Relaxed structures from a DFT study of gaseous styrene

They can include metastable forms and fragments. An ion may have rearranged or come apart. Learned potentials proposed many of the starting structures.

The neutral form of the molecule with SMILES C=Cc1ccccc1 (8 C and 8 H atoms, singlet), relaxed in ωB97X-D3(BJ):
16
pbc="F F F"
C 2.844 0.334 0.245
C 1.866 -0.45 -0.219
C 0.408 -0.205 -0.117
C -0.127 1.013 0.333
C -1.505 1.198 0.421
C -2.379 0.17 0.059
C -1.863 -1.044 -0.394
C -0.482 -1.226 -0.482
H 2.644 1.271 0.773
H 3.894 0.057 0.114
H 2.14 -1.386 -0.721
H 0.542 1.832 0.611
H -1.901 2.155 0.772
H -3.461 0.317 0.127
H -2.538 -1.855 -0.683
H -0.082 -2.18 -0.839

The cation of the molecule with SMILES C=Cc1ccccc1 (8 C and 8 H atoms, charge +1, doublet), relaxed in ωB97X-D3(BJ):
16
pbc="F F F"
C 2.818 0.384 0.19
C 1.818 -0.492 -0.171
C 0.422 -0.229 -0.086
C -0.114 1.015 0.401
C -1.474 1.206 0.459
C -2.346 0.175 0.039
C -1.849 -1.056 -0.444
C -0.49 -1.258 -0.507
H 2.617 1.384 0.583
H 3.868 0.092 0.09
H 2.112 -1.474 -0.556
H 0.558 1.811 0.726
H -1.885 2.148 0.827
H -3.427 0.335 0.088
H -2.544 -1.837 -0.763
H -0.084 -2.203 -0.877

The neutral form of the molecule with SMILES [CH]=Cc1ccccc1 (8 C and 7 H atoms, doublet), relaxed in ωB97X-D3(BJ):
15
pbc="F F F"
C 2.952 0.695 0.085
C 2.044 -0.237 0.302
C 0.58 -0.115 0.1
C 0.001 1.076 -0.368
C -1.377 1.169 -0.549
C -2.201 0.075 -0.264
C -1.635 -1.113 0.2
C -0.254 -1.205 0.382
H 4.034 0.798 0.173
H 2.39 -1.217 0.675
H 0.646 1.931 -0.588
H -1.814 2.102 -0.915
H -3.283 0.151 -0.404
H -2.271 -1.974 0.421
H 0.187 -2.137 0.75

The cation of the molecule with SMILES [CH]=Cc1ccccc1 (8 C and 7 H atoms, charge +1, singlet), relaxed in ωB97X-D3(BJ):
15
pbc="F F F"
C 3.141 -0.091 -0.184
C 1.855 -0.055 -0.108
C 0.495 -0.015 -0.029
C -0.23 1.02 -0.71
C -1.606 1.049 -0.623
C -2.271 0.067 0.134
C -1.582 -0.956 0.81
C -0.206 -1.009 0.736
H 3.759 0.447 0.548
H 3.636 -0.661 -0.984
H 0.321 1.768 -1.286
H -2.178 1.826 -1.136
H -3.363 0.1 0.198
H -2.135 -1.699 1.388
H 0.363 -1.791 1.245

The anion of the molecule with SMILES [CH]=Cc1ccccc1 (8 C and 7 H atoms, charge -1, singlet), relaxed in ωB97X-D3(BJ):
15
pbc="F F F"
C 2.341 1.869 -0.62
C 1.999 0.638 -0.145
C 0.602 0.155 -0.027
C -0.496 0.957 -0.409
C -1.804 0.497 -0.297
C -2.078 -0.787 0.2
C -1.006 -1.596 0.584
C 0.308 -1.13 0.471
H 3.455 1.949 -0.595
H 2.732 -0.126 0.199
H -0.259 1.954 -0.795
H -2.633 1.147 -0.602
H -3.109 -1.147 0.286
H -1.193 -2.603 0.977
H 1.141 -1.776 0.774
